Relaxed point defects in Dy2O3 (C2/m)

Each is one defect in a periodic cell, named by the atoms that it adds and removes. Nearby atoms may have rearranged, and its site needn't be the most stable one. Unless it was free, the lattice is the bulk crystal's, which may come from another functional.

One interstitial C atom (CDy60O90, charge +1, atomic moments summing to 0.7 μB), loosely relaxed in r2SCAN:
151
Lattice="-5.4484 8.7131 -8.4656 -5.4484 -8.7131 -8.4656 -13.9116 0 -0.0066" pbc="T T T"
O -20.341 0 -16.679
Dy -22.358 0.017 -15.745
Dy -18.614 -0.027 -15.35
O -16.518 -0.022 -14.554
O -9.541 -1.739 -14.495
O -9.525 1.776 -14.523
O -18.782 -1.749 -14.009
O -11.809 -0.007 -14.024
O -18.772 1.715 -14.029
O -14.34 -1.748 -13.758
O -14.363 1.7 -13.772
O -21.279 -0.007 -13.725
Dy -9.763 -3.492 -12.777
Dy -16.702 -1.756 -12.816
Dy -9.757 -0.022 -12.782
Dy -16.772 1.697 -12.83
Dy -9.386 3.467 -12.807
Dy -13.547 -3.493 -12.609
Dy -20.519 -1.755 -12.57
Dy -13.548 -0.021 -12.606
Dy -20.446 1.699 -12.565
Dy -13.924 3.465 -12.584
O -15.922 -3.495 -11.674
O -15.947 -0.007 -11.658
O -8.805 5.265 -11.689
O -9.004 -5.237 -11.616
O -8.966 -1.748 -11.629
O -8.964 1.705 -11.608
O -15.987 3.467 -11.646
O -11.508 3.518 -11.568
O -18.443 -5.228 -11.368
O -11.497 -3.469 -11.367
O -18.439 -1.757 -11.374
O -11.497 -0.003 -11.364
O -18.448 1.716 -11.366
O -18.487 5.177 -11.371
O -13.749 -5.24 -10.875
O -13.765 -1.733 -10.893
O -13.775 1.781 -10.869
O -20.724 3.438 -10.866
O -20.723 -3.492 -10.824
O -20.701 -0.019 -10.835
O -13.845 5.252 -10.824
Dy -11.653 -5.224 -10.074
Dy -18.609 -3.488 -10.061
Dy -11.683 1.719 -10.054
Dy -18.507 6.979 -10.133
Dy -18.637 -6.96 -10.036
Dy -11.701 -1.743 -10.013
Dy -18.599 -0.025 -10.049
Dy -18.635 3.462 -10.018
Dy -11.753 5.301 -9.983
Dy -14.837 -3.489 -9.658
Dy -14.857 -6.975 -9.645
Dy -7.909 -5.219 -9.594
Dy -7.907 -1.751 -9.594
Dy -14.858 0.018 -9.647
Dy -7.888 1.73 -9.6
Dy -14.867 3.498 -9.568
Dy -7.846 5.235 -9.615
Dy -14.919 6.975 -9.629
O -16.865 -3.473 -8.751
O -9.928 5.227 -8.786
O -16.882 -6.97 -8.733
O -9.941 -5.227 -8.712
O -9.943 -1.739 -8.706
O -16.879 0.001 -8.713
O -9.944 1.75 -8.737
O -16.895 3.486 -8.698
O -16.917 6.979 -8.65
O -12.41 -6.984 -8.467
O -12.402 -3.503 -8.464
O -12.411 0.071 -8.519
O -5.443 1.73 -8.455
O -12.431 3.509 -8.541
O -5.46 5.21 -8.46
O -12.399 6.937 -8.465
O -5.444 -8.651 -8.408
O -5.429 -5.207 -8.38
O -5.465 -1.78 -8.446
O -14.852 -1.733 -8.281
O -7.916 -6.967 -8.182
O -14.876 -5.229 -8.231
O -7.933 -0.003 -8.179
O -14.889 1.745 -8.197
O -7.919 3.486 -8.208
O -14.902 5.24 -8.181
O -7.916 6.974 -8.215
O -7.929 -3.487 -8.134
Dy -16.904 -5.216 -7.363
Dy -9.974 -6.984 -7.32
Dy -10.016 -3.478 -7.306
Dy -16.854 -1.741 -7.299
Dy -9.972 0.002 -7.287
Dy -16.911 1.74 -7.282
Dy -9.951 3.497 -7.322
Dy -16.931 5.225 -7.27
Dy -9.953 6.961 -7.321
Dy -6.167 -7.003 -6.877
Dy -13.136 -5.253 -6.909
Dy -6.13 -3.422 -6.896
Dy -6.151 0.031 -6.91
Dy -13.128 1.755 -6.898
Dy -6.159 6.964 -6.908
Dy -13.271 -1.737 -6.789
Dy -6.205 3.487 -6.85
Dy -13.181 5.225 -6.841
O -11.047 -5.273 -6.06
O -4.021 -3.463 -6.106
O -11.13 -1.723 -6.063
O -4.059 -0.051 -6.055
O -11.033 1.773 -6.097
O -11.058 5.221 -6.103
O -4.107 3.476 -6.046
O -13.283 -3.54 -5.556
O -6.382 -1.683 -5.591
O -6.364 1.722 -5.551
O -13.328 3.477 -5.551
O -6.362 5.241 -5.555
O -13.295 0.067 -5.549
O -6.355 -5.253 -5.351
O -15.533 -1.742 -5.436
O -15.787 -5.245 -5.28
O -15.854 1.752 -5.259
O -8.854 3.475 -5.305
O -15.826 5.218 -5.264
O -9.042 -3.45 -5.246
O -8.939 -0.055 -5.233
Dy -11.328 -3.462 -4.348
Dy -4.396 -1.807 -4.313
Dy -11.269 0.008 -4.335
Dy -4.293 1.715 -4.316
Dy -11.259 3.479 -4.348
C -6.206 -4.36 -4.24
Dy -14.996 -3.461 -4.115
Dy -8.024 -1.808 -4.137
Dy -15.049 0.008 -4.13
Dy -8.117 1.714 -4.141
Dy -15.063 3.477 -4.108
O -3.491 -0.056 -3.212
O -10.47 1.753 -3.199
O -10.774 -1.741 -3.035
O -6.035 -1.699 -2.858
O -13.027 0.063 -2.915
O -6.045 1.724 -2.908
O -15.196 -1.717 -2.402
O -8.347 -0.047 -2.396
O -15.288 1.77 -2.366
Dy -6.251 0.033 -1.553
Dy -2.441 0 -1.168
O -4.479 -0.005 -0.271

One interstitial F atom (Dy30FO45, charge +3), loosely relaxed in r2SCAN:
76
Lattice="-5.4484 1.7426 -8.4656 1.5074 -6.9705 -8.4623 -6.9558 -8.7131 -0.0033" pbc="T T T"
O -10.859 -13.882 -16.875
Dy -8.442 -10.483 -15.715
Dy -4.572 -6.971 -15.455
O -9.564 -12.207 -14.492
O -4.832 -8.693 -14.032
O -4.81 -5.374 -14.011
O -7.293 -10.453 -13.745
O -7.439 -6.991 -13.675
Dy -9.716 -10.483 -12.793
Dy -2.773 -5.265 -12.771
Dy -6.51 -8.696 -12.595
Dy -6.564 -5.27 -12.58
Dy -6.613 -12.2 -12.534
O -8.934 -12.218 -11.632
O -1.893 -7.022 -11.622
O -9.222 -8.67 -11.47
O -4.506 -8.7 -11.356
O -4.49 -1.778 -11.362
O -4.5 -5.226 -11.331
O -6.844 -10.396 -10.86
O -6.845 -13.935 -10.844
O -6.794 -7.014 -10.842
O -6.798 -3.485 -10.841
Dy -11.187 -8.58 -10.282
Dy -4.76 -10.434 -10.024
Dy -4.707 -6.976 -10.003
Dy -4.697 -3.521 -10.014
Dy -7.896 -12.186 -9.576
Dy -0.941 -6.945 -9.564
Dy -7.865 -5.244 -9.605
O -6.137 -0.777 -9.648
Dy -7.843 -8.719 -9.549
O -2.962 -6.98 -8.682
O -9.912 -5.213 -8.725
O -2.957 -3.493 -8.676
O -3.075 -10.475 -8.634
O -9.906 -8.763 -8.61
O -5.477 -8.694 -8.46
O -5.477 -5.235 -8.458
O -5.505 -12.19 -8.436
O -1.01 -8.743 -8.176
O -7.932 -6.961 -8.18
O -0.947 -5.234 -8.21
O -7.901 -3.471 -8.187
O -7.88 -10.467 -8.144
F -5.116 -2.037 -8.043
Dy -2.999 -8.72 -7.253
Dy -9.967 -6.953 -7.283
Dy -2.973 -5.237 -7.257
Dy -2.899 -1.789 -7.19
Dy -6.123 -10.484 -6.855
Dy -6.182 -6.992 -6.878
Dy 0.662 -5.262 -6.735
Dy -6.253 -3.573 -6.742
O -4.045 -10.475 -5.989
O -4.072 -6.937 -6.039
O -4.081 -3.588 -5.969
O -4.045 -0.035 -6.032
O -6.334 -8.724 -5.568
O -6.295 -12.175 -5.48
O -6.387 -5.308 -5.485
O -1.611 -5.261 -5.405
O -8.886 -6.966 -5.273
O -1.897 -1.774 -5.141
Dy -4.271 -8.651 -4.358
Dy -4.392 -5.256 -4.274
Dy -4.295 -1.759 -4.322
Dy -8.071 -8.637 -4.16
Dy -1.092 -3.569 -4.113
O -3.411 -6.942 -3.202
O -3.564 -3.518 -3.175
O -6.046 -8.534 -2.954
O -6.082 -5.214 -2.85
O -1.317 -1.826 -2.294
Dy -6.294 -6.921 -1.455
Dy -2.659 -3.579 -1.182

One interstitial F atom (Dy30FO45, atomic moments summing to 0.9 μB), loosely relaxed in r2SCAN:
76
Lattice="-5.4484 1.7426 -8.4656 1.5074 -6.9705 -8.4623 -6.9558 -8.7131 -0.0033" pbc="T T T"
F -10.326 -13.191 -16.752
Dy -8.398 -10.419 -15.741
Dy -4.932 -7.03 -15.118
O -9.521 -12.113 -14.472
O -4.828 -5.134 -14.018
O -4.826 -8.864 -13.944
O -7.07 -6.971 -13.88
O -7.375 -10.446 -13.714
Dy -9.725 -10.466 -12.79
Dy -2.779 -5.216 -12.828
Dy -6.592 -12.197 -12.586
Dy -6.576 -8.736 -12.555
Dy -6.512 -5.208 -12.6
O -8.96 -8.695 -11.674
O -1.982 -6.962 -11.699
O -8.934 -12.211 -11.624
O -4.508 -5.261 -11.387
O -4.526 -1.802 -11.391
O -4.521 -8.677 -11.345
O -6.832 -6.937 -10.9
O -6.801 -3.539 -10.888
O -6.691 -13.947 -10.838
O -6.822 -10.414 -10.844
Dy -4.734 -10.421 -10.029
Dy -4.733 -6.961 -10.03
Dy -4.665 -3.511 -10.045
Dy -4.786 -0.111 -10.037
Dy -1.009 -6.98 -9.662
Dy -7.827 -12.2 -9.608
Dy -7.962 -8.696 -9.643
Dy -7.843 -5.209 -9.613
O -2.998 -10.481 -8.732
O -9.987 -8.634 -8.724
O -2.995 -6.972 -8.705
O -9.789 -5.123 -8.699
O -2.921 -3.521 -8.722
O -5.5 -12.085 -8.465
O -5.455 -5.264 -8.48
O -5.342 -1.907 -8.471
O -5.414 -8.693 -8.43
O -1.066 -8.84 -8.257
O -7.966 -10.409 -8.224
O -7.894 -6.979 -8.212
O -0.928 -5.267 -8.213
O -7.877 -3.443 -8.201
Dy -3.039 -8.731 -7.299
Dy -9.895 -6.915 -7.283
Dy -2.949 -5.234 -7.299
Dy -3.071 -1.727 -7.341
Dy -6.213 -10.416 -6.905
Dy -6.164 -6.982 -6.885
Dy 0.781 -5.119 -6.856
Dy -6.137 -3.515 -6.917
O -4.053 -3.527 -6.089
O -4.218 0.023 -6.084
O -4.091 -10.395 -6.049
O -4.062 -7.022 -6.023
O -6.369 -12.126 -5.553
O -6.362 -5.261 -5.577
O -6.383 -8.696 -5.531
O -8.899 -6.969 -5.265
O -1.913 -5.252 -5.28
O -1.963 -1.723 -5.328
Dy -4.318 -5.22 -4.376
Dy -4.4 -8.732 -4.3
Dy -4.294 -1.747 -4.349
Dy -1.164 -3.467 -4.16
Dy -8.122 -8.727 -4.109
O -3.547 -3.511 -3.217
O -3.808 -6.97 -3.051
O -6.06 -5.113 -2.969
O -6.076 -8.786 -2.865
O -1.399 -1.848 -2.52
Dy -5.963 -6.893 -1.748
Dy -2.493 -3.535 -1.223
O -0.73 -0.835 -0.145

One interstitial F atom (Dy30FO45, charge +2, atomic moments summing to 0.9 μB), loosely relaxed in r2SCAN:
76
Lattice="-5.4484 1.7426 -8.4656 1.5074 -6.9705 -8.4623 -6.9558 -8.7131 -0.0033" pbc="T T T"
O -10.833 -13.911 -16.879
Dy -8.457 -10.492 -15.708
Dy -4.589 -6.948 -15.373
O -9.56 -12.202 -14.486
O -4.834 -8.717 -14.032
O -4.816 -5.321 -14
O -7.368 -10.452 -13.691
O -7.38 -6.996 -13.707
Dy -9.726 -10.466 -12.772
Dy -2.771 -5.26 -12.767
Dy -6.511 -8.707 -12.591
Dy -6.575 -5.272 -12.567
Dy -6.602 -12.192 -12.53
O -9.042 -12.208 -11.581
O -1.935 -7.021 -11.609
O -9.216 -8.665 -11.454
O -4.497 -8.738 -11.349
O -4.51 -5.27 -11.344
O -4.54 -1.728 -11.308
O -6.836 -13.919 -10.832
O -6.846 -10.424 -10.849
O -6.786 -7.031 -10.837
O -6.766 -3.498 -10.814
Dy -11.144 -8.549 -10.241
Dy -4.643 -3.558 -10.051
Dy -4.774 -10.451 -9.994
Dy -4.691 -7.007 -10.012
O -6.22 -0.664 -9.806
Dy -7.912 -12.193 -9.582
Dy -0.947 -6.924 -9.567
Dy -7.867 -5.261 -9.606
Dy -7.81 -8.726 -9.535
O -2.95 -6.999 -8.677
O -9.905 -5.226 -8.714
O -2.961 -3.488 -8.659
O -3.062 -10.488 -8.64
O -9.862 -8.757 -8.592
O -5.481 -8.709 -8.457
O -5.466 -12.204 -8.406
O -5.43 -5.236 -8.442
O -0.953 -8.785 -8.225
O -7.917 -6.963 -8.17
O -0.957 -5.235 -8.197
O -7.907 -3.493 -8.17
O -7.874 -10.484 -8.144
F -5.159 -1.96 -8.138
Dy -2.972 -8.738 -7.257
Dy -9.954 -6.952 -7.267
Dy -2.984 -5.245 -7.261
Dy -2.898 -1.785 -7.188
Dy -6.163 -6.986 -6.884
Dy -6.146 -10.486 -6.823
Dy 0.703 -5.246 -6.774
Dy -6.206 -3.576 -6.783
O -4.062 -10.453 -5.992
O -4.067 -6.968 -6.042
O -4.08 -3.562 -5.993
O -4.052 -0.041 -6.028
O -6.349 -8.705 -5.565
O -6.304 -12.2 -5.47
O -6.389 -5.287 -5.496
O -1.704 -5.265 -5.36
O -8.905 -6.939 -5.247
O -1.871 -1.763 -5.16
Dy -4.276 -8.657 -4.361
Dy -4.362 -5.259 -4.292
Dy -4.292 -1.763 -4.32
Dy -8.072 -8.616 -4.163
Dy -1.117 -3.578 -4.123
O -3.424 -6.952 -3.199
O -3.514 -3.533 -3.197
O -6.041 -8.544 -2.952
O -6.052 -5.207 -2.852
O -1.401 -1.746 -2.423
Dy -6.279 -6.918 -1.47
Dy -2.663 -3.636 -1.178

One interstitial F atom (Dy60FO90, charge -1), relaxed in r2SCAN:
151
Lattice="-5.4484 8.7131 -8.4656 -5.4484 -8.7131 -8.4656 -13.9116 0 -0.0066" pbc="T T T"
O -20.307 0.008 -16.7
Dy -22.326 -0.012 -15.771
Dy -18.66 -0.01 -15.268
O -9.534 -1.725 -14.536
O -16.527 -0.003 -14.541
O -9.493 1.7 -14.54
O -18.759 -1.798 -14.025
O -11.819 -0.007 -14.039
O -18.754 1.782 -14.016
O -21.148 -0.014 -13.811
O -14.329 -1.725 -13.749
O -14.417 1.73 -13.685
Dy -9.724 -3.486 -12.8
Dy -16.709 -1.76 -12.815
Dy -9.768 0.007 -12.798
Dy -16.679 1.762 -12.803
Dy -9.817 3.475 -12.808
Dy -13.565 -3.486 -12.601
Dy -20.49 -1.76 -12.593
Dy -13.519 0.006 -12.603
Dy -20.52 1.762 -12.603
Dy -13.47 3.475 -12.595
O -8.958 -5.247 -11.654
O -15.853 -3.486 -11.692
O -8.959 -1.725 -11.652
O -8.87 1.729 -11.714
O -15.892 3.514 -11.655
O -16.053 -0.015 -11.596
O -9.108 5.225 -11.571
O -18.44 -5.172 -11.383
O -11.479 -3.486 -11.378
O -18.44 -1.8 -11.382
O -11.47 -0.008 -11.362
O -18.446 1.78 -11.391
O -18.427 5.227 -11.384
O -11.441 3.26 -11.308
O -13.754 -5.247 -10.863
O -20.741 -3.486 -10.857
O -13.753 -1.725 -10.864
O -20.671 -0.004 -10.865
O -13.796 1.699 -10.86
O -20.717 3.522 -10.86
O -13.688 5.227 -10.829
Dy -11.511 5.224 -10.286
Dy -18.538 -6.961 -10.141
Dy -18.538 -0.012 -10.141
Dy -11.649 -5.217 -10.049
Dy -18.69 -3.487 -9.96
Dy -11.649 -1.756 -10.048
Dy -18.614 3.489 -10.044
Dy -18.615 6.965 -10.044
Dy -11.743 1.673 -9.927
Dy -14.873 -6.959 -9.635
Dy -7.864 -5.24 -9.615
Dy -14.848 -3.486 -9.631
Dy -7.864 -1.733 -9.612
Dy -14.873 -0.013 -9.637
Dy -7.894 1.748 -9.646
Dy -14.82 3.491 -9.636
Dy -7.913 5.226 -9.627
Dy -14.821 6.963 -9.634
O -16.892 -6.98 -8.707
O -9.905 -5.223 -8.721
O -16.879 -3.486 -8.74
O -9.905 -1.748 -8.719
O -16.892 0.009 -8.708
O -9.915 1.721 -8.725
O -16.858 3.492 -8.733
O -9.964 5.227 -8.733
O -16.859 6.963 -8.732
O -19.35 -5.28 -8.511
O -12.418 -3.486 -8.495
O -19.351 -1.694 -8.508
O -19.345 1.802 -8.506
O -19.348 8.653 -8.508
O -12.402 -6.911 -8.434
O -12.402 -0.061 -8.434
O -12.399 3.436 -8.435
O -19.335 5.227 -8.448
O -12.4 7.021 -8.432
O -7.924 -6.992 -8.211
O -14.892 -5.222 -8.208
O -7.874 -3.487 -8.203
O -14.892 -1.749 -8.209
O -7.925 0.019 -8.208
O -14.858 1.733 -8.235
O -7.934 3.488 -8.213
O -14.871 5.227 -8.202
O -7.934 6.966 -8.215
Dy -9.945 -6.964 -7.289
Dy -16.929 -5.222 -7.307
Dy -9.924 -3.486 -7.306
Dy -16.929 -1.749 -7.307
Dy -9.946 -0.008 -7.287
Dy -16.878 1.755 -7.307
Dy -9.976 3.474 -7.322
Dy -16.901 5.227 -7.31
Dy -9.976 6.981 -7.323
Dy -6.097 -7.039 -7.008
Dy -6.096 0.067 -7.007
Dy -13.059 5.228 -6.983
Dy -13.134 -5.224 -6.898
Dy -13.135 -1.748 -6.898
Dy -6.189 3.497 -6.887
Dy -6.19 6.958 -6.887
Dy -13.213 1.752 -6.801
Dy -6.329 -3.483 -6.649
O -11.032 -5.189 -6.081
O -4.151 -3.486 -6.108
O -11.033 -1.783 -6.079
O -4.043 0.041 -6.076
O -11.08 1.746 -6.073
O -4.085 3.467 -6.071
O -11.009 5.227 -6.086
O -6.401 -5.449 -5.632
O -13.325 -3.487 -5.558
O -6.401 -1.52 -5.627
O -13.305 -0.04 -5.551
O -6.369 1.749 -5.573
O -13.311 3.542 -5.561
O -6.36 5.227 -5.558
O -8.728 -3.486 -5.363
O -15.863 -5.199 -5.283
O -15.861 -1.775 -5.286
O -15.697 1.756 -5.348
O -8.88 3.466 -5.282
O -15.896 5.228 -5.25
O -8.97 0.011 -5.218
Dy -11.263 -3.487 -4.341
Dy -4.37 -1.736 -4.34
Dy -11.231 -0.02 -4.335
Dy -4.32 1.734 -4.332
Dy -11.261 3.502 -4.348
F -6.189 -3.486 -4.235
Dy -15.039 -3.487 -4.134
Dy -8.023 -1.736 -4.126
Dy -15.071 -0.022 -4.141
Dy -8.071 1.734 -4.137
Dy -15.041 3.502 -4.129
O -3.422 0.01 -3.25
O -10.442 -1.774 -3.19
O -10.606 1.756 -3.128
O -12.998 -0.041 -2.926
O -6.022 1.749 -2.897
O -5.99 -1.523 -2.838
O -15.27 -1.783 -2.397
O -8.347 0.041 -2.393
O -15.223 1.745 -2.404
Dy -6.293 0.067 -1.462
Dy -2.444 -0.007 -1.182
O -4.466 0.021 -0.26

One interstitial F atom (Dy60FO90, charge +1), relaxed in r2SCAN:
151
Lattice="-5.4484 8.7131 -8.4656 -5.4484 -8.7131 -8.4656 -13.9116 0 -0.0066" pbc="T T T"
O -20.327 -0.009 -16.681
Dy -22.328 0.034 -15.751
Dy -18.598 -0.013 -15.349
Dy -11.84 -1.869 -14.975
O -9.678 -1.769 -14.502
O -16.485 -0.065 -14.53
O -9.546 1.77 -14.531
O -18.816 -1.747 -14.023
O -11.795 0.069 -14
O -18.768 1.719 -14.026
O -14.01 -1.784 -13.925
O -14.343 1.737 -13.755
O -21.324 -0.012 -13.731
Dy -9.736 -3.534 -12.758
Dy -16.802 -1.751 -12.769
Dy -9.762 0 -12.792
Dy -16.703 1.735 -12.808
Dy -9.788 3.455 -12.823
Dy -20.542 -1.754 -12.583
Dy -13.548 0.009 -12.584
Dy -20.508 1.735 -12.596
Dy -13.566 3.482 -12.595
Dy -13.575 -3.549 -12.542
O -15.902 -3.468 -11.694
O -15.901 -0.03 -11.697
O -9.057 5.19 -11.672
O -8.949 -5.284 -11.647
O -9.005 -1.751 -11.637
O -9.018 1.745 -11.624
O -15.959 3.48 -11.641
O -18.479 -5.122 -11.438
O -18.477 -1.736 -11.37
O -11.508 -0.007 -11.368
O -18.44 1.716 -11.39
O -11.515 3.483 -11.385
O -11.485 -3.503 -11.326
O -18.455 5.258 -11.343
O -13.773 -5.268 -10.879
O -20.757 -3.473 -10.862
O -13.762 -1.753 -10.898
O -20.746 -0.005 -10.861
O -13.766 1.744 -10.875
O -20.716 3.447 -10.892
O -13.761 5.233 -10.844
Dy -11.667 1.74 -10.056
Dy -18.595 3.47 -10.075
Dy -11.655 5.231 -10.061
Dy -11.664 -5.245 -10.029
Dy -18.673 -3.468 -10.021
Dy -11.675 -1.749 -10.039
Dy -18.653 0.009 -10.039
Dy -18.798 6.909 -9.958
Dy -7.928 5.11 -9.756
Dy -14.847 -6.953 -9.623
Dy -7.86 -5.222 -9.622
Dy -14.865 -3.48 -9.633
Dy -7.935 -1.749 -9.621
Dy -14.849 0 -9.645
Dy -7.923 1.706 -9.624
Dy -14.857 3.495 -9.63
Dy -14.927 6.972 -9.64
O -16.889 -3.48 -8.752
O -16.879 -0.001 -8.759
O -16.822 -6.915 -8.694
O -9.916 -5.245 -8.724
O -9.95 -1.746 -8.706
O -9.954 1.741 -8.704
O -16.881 3.472 -8.728
O -9.889 5.279 -8.715
O -16.967 7.005 -8.715
O -12.41 -6.983 -8.458
O -5.461 -5.189 -8.478
O -12.404 -3.494 -8.455
O -5.469 -1.742 -8.462
O -12.42 -0.002 -8.462
O -5.468 1.708 -8.491
O -12.387 3.513 -8.464
O -5.44 5.092 -8.454
O -6.647 7.722 -8.478
F -18.903 -8.295 -8.426
O -12.384 6.97 -8.448
O -7.87 6.878 -8.34
O -7.924 -6.996 -8.247
O -14.858 -5.195 -8.216
O -7.943 -3.487 -8.207
O -14.876 -1.742 -8.244
O -7.953 -0.012 -8.2
O -14.866 1.742 -8.235
O -7.953 3.461 -8.222
O -14.929 5.251 -8.216
Dy -9.95 -6.971 -7.309
Dy -16.902 -5.202 -7.306
Dy -9.978 -3.494 -7.303
Dy -16.915 -1.738 -7.336
Dy -9.985 -0.004 -7.289
Dy -16.887 1.728 -7.321
Dy -9.969 3.489 -7.311
Dy -16.984 5.223 -7.318
Dy -10.023 6.979 -7.282
Dy -6.16 3.422 -6.954
Dy -6.189 -6.931 -6.902
Dy -13.147 -5.24 -6.875
Dy -6.209 -3.484 -6.884
Dy -13.16 -1.751 -6.884
Dy -6.198 -0.033 -6.902
Dy -13.151 1.737 -6.884
Dy -13.174 5.238 -6.91
O -11.049 -5.251 -6.077
O -4.108 -3.476 -6.082
O -11.068 -1.751 -6.069
O -4.098 -0.016 -6.115
O -11.068 1.745 -6.053
O -4.076 3.434 -6.09
O -11.057 5.298 -6.076
O -6.393 -5.234 -5.573
O -13.301 -3.497 -5.551
O -6.386 -1.749 -5.557
O -13.305 -0.004 -5.55
O -6.379 1.703 -5.576
O -13.331 3.5 -5.591
O -15.791 -1.759 -5.367
O -6.357 4.988 -5.437
O -15.817 -5.242 -5.303
O -8.895 -3.493 -5.281
O -8.918 0.009 -5.259
O -15.801 1.723 -5.313
O -8.964 3.45 -5.251
O -15.894 5.23 -5.28
Dy -4.34 -1.768 -4.375
Dy -4.333 1.742 -4.395
Dy -11.277 3.498 -4.372
Dy -11.27 -3.483 -4.332
Dy -11.297 -0.024 -4.318
Dy -15.047 -3.483 -4.185
Dy -15.043 -0.031 -4.163
Dy -8.059 1.729 -4.159
Dy -15.074 3.48 -4.156
Dy -8.134 -1.75 -4.126
O -3.547 0.002 -3.303
O -10.439 -1.755 -3.22
O -10.777 1.756 -3.046
O -6.057 -1.728 -2.91
O -13.039 -0.095 -2.866
O -6.033 1.73 -2.911
O -15.364 -1.823 -2.515
O -8.357 0.036 -2.408
O -15.194 1.718 -2.398
Dy -12.952 1.801 -1.755
Dy -6.279 -0.004 -1.578
Dy -2.601 0.096 -1.341
O -4.506 -0.021 -0.267

One interstitial Co atom (CoDy30O45, charge +3, atomic moments summing to 2 μB), loosely relaxed in r2SCAN:
76
Lattice="-5.4484 1.7426 -8.4656 1.5074 -6.9705 -8.4623 -6.9558 -8.7131 -0.0033" pbc="T T T"
Dy -8.433 -10.474 -15.816
Dy -4.778 -6.942 -15.317
O -9.448 -12.214 -14.53
O -4.859 -8.704 -14.048
O -4.843 -5.156 -14.05
O -7.202 -6.918 -13.867
O -7.283 -10.465 -13.786
Dy -9.708 -10.442 -12.816
Dy -2.809 -5.248 -12.829
Dy -6.598 -8.68 -12.655
Dy -6.596 -12.225 -12.635
Dy -6.573 -5.19 -12.648
O -1.927 -7.02 -11.765
O -8.982 -12.211 -11.718
O -8.923 -8.699 -11.689
O -4.571 -8.703 -11.417
O -4.551 -5.256 -11.416
O -4.483 -1.718 -11.377
O -6.834 -6.958 -10.921
O -6.819 -3.477 -10.949
O -6.863 -13.921 -10.776
O -6.842 -10.488 -10.75
Dy -4.663 -10.465 -10.12
Dy -11.659 -8.675 -10.051
Dy -4.755 -6.984 -10.073
Dy -4.746 -3.508 -10.096
Dy -7.966 -12.195 -9.732
Dy -7.846 -8.689 -9.69
Dy -0.913 -6.989 -9.722
Dy -7.937 -5.239 -9.704
O -9.865 -8.734 -8.78
O -2.928 -6.933 -8.813
O -9.94 -5.277 -8.763
O -3.054 -3.479 -8.795
O -3 -10.416 -8.702
O -5.283 -12.211 -8.458
O -5.544 -8.732 -8.542
O 1.41 -6.944 -8.541
O -5.427 -5.252 -8.484
O -5.434 -1.699 -8.477
O -0.96 -8.696 -8.283
O -7.902 -6.963 -8.277
O -7.942 -3.495 -8.307
O -7.992 -10.8 -7.903
O -1.039 -4.884 -7.911
Dy -3.293 -5.265 -7.432
Dy -3.305 -1.702 -7.424
Dy -2.936 -8.672 -7.322
Dy -9.879 -6.992 -7.323
Dy -5.99 -13.982 -6.981
Dy -5.965 -10.428 -7.007
Dy -6.267 -7.001 -6.861
Dy -6.31 -3.492 -6.866
Co -1.32 -3.482 -6.628
O -4.1 -6.982 -6.117
O -4.195 -3.486 -6.129
O -4.112 0.018 -6.117
O -3.999 -10.45 -6.041
O -6.449 -12.195 -5.649
O -6.349 -8.797 -5.614
O -6.372 -5.248 -5.583
O -1.893 -4.928 -5.452
O -8.74 -7.029 -5.353
O -1.905 -2.026 -5.439
Dy -4.325 -8.715 -4.359
Dy -4.36 -5.198 -4.37
Dy -4.365 -1.773 -4.361
Dy -8.081 -8.795 -4.228
Dy -1.057 -3.481 -3.915
O -3.507 -6.941 -3.286
O -3.612 -3.483 -3.156
O -6.075 -8.708 -2.972
O -6.079 -5.236 -2.968
O -1.353 -1.74 -2.445
Dy -6.215 -6.961 -1.638
Dy -2.515 -3.476 -1.164

One interstitial Co atom (CoDy30O45, charge +1, atomic moments summing to 2 μB), loosely relaxed in r2SCAN:
76
Lattice="-5.4484 1.7426 -8.4656 1.5074 -6.9705 -8.4623 -6.9558 -8.7131 -0.0033" pbc="T T T"
Dy -8.432 -10.465 -15.777
Dy -4.727 -6.941 -15.315
O -9.491 -12.18 -14.509
O -4.863 -8.669 -14.003
O -4.856 -5.18 -14.021
O -7.219 -10.457 -13.816
O -7.327 -6.939 -13.768
Dy -9.772 -10.454 -12.788
Dy -2.808 -5.226 -12.792
Dy -6.591 -12.213 -12.595
Dy -6.602 -8.693 -12.587
Dy -6.601 -5.181 -12.627
O -8.959 -12.19 -11.676
O -8.945 -8.734 -11.655
O -1.983 -6.971 -11.676
O -4.548 -8.7 -11.379
O -4.543 -5.219 -11.368
O -4.527 -1.741 -11.355
O -6.826 -6.968 -10.867
O -6.818 -3.48 -10.883
O -6.81 -13.933 -10.828
O -6.8 -10.471 -10.822
Dy -4.667 -10.459 -10.084
Dy -4.744 -6.973 -10.052
Dy -11.677 -8.691 -10.04
Dy -4.751 -3.492 -10.018
Dy -7.924 -12.196 -9.668
Dy -7.919 -5.247 -9.658
Dy -7.879 -8.74 -9.607
Dy -0.934 -6.94 -9.622
O -2.977 -6.99 -8.753
O -2.983 -10.437 -8.688
O -9.923 -8.69 -8.741
O -9.932 -5.249 -8.723
O -3.008 -3.482 -8.714
O -5.355 -12.206 -8.467
O -5.499 -8.732 -8.491
O 1.464 -6.956 -8.491
O -5.425 -5.244 -8.445
O -5.435 -1.712 -8.437
O -7.926 -3.492 -8.264
O -0.97 -8.697 -8.219
O -7.918 -6.976 -8.228
O -7.97 -10.54 -8.116
O -1.014 -5.15 -8.122
Dy -3.188 -5.28 -7.36
Dy -2.978 -8.701 -7.292
Dy -9.922 -6.972 -7.297
Dy -3.186 -1.691 -7.348
Dy -6.075 -10.439 -6.951
Dy -6.081 -13.965 -6.949
Dy -6.238 -7.006 -6.852
Dy -6.312 -3.484 -6.796
Co -1.238 -3.488 -6.728
O -4.115 -7.004 -6.077
O -4.202 -3.481 -6.064
O -4.115 0.04 -6.074
O -4.044 -10.484 -6.031
O -6.436 -12.203 -5.588
O -6.362 -8.77 -5.566
O -6.365 -5.27 -5.547
O -8.817 -6.997 -5.307
O -1.952 -5.118 -5.344
O -1.956 -1.849 -5.337
Dy -4.323 -5.212 -4.351
Dy -4.305 -8.725 -4.332
Dy -4.324 -1.747 -4.335
Dy -8.115 -8.763 -4.162
Dy -1.144 -3.485 -4.001
O -3.539 -6.961 -3.207
O -3.581 -3.482 -3.141
O -6.05 -8.723 -2.931
O -6.05 -5.228 -2.931
O -1.366 -1.737 -2.398
Dy -6.192 -6.967 -1.621
Dy -2.485 -3.468 -1.142
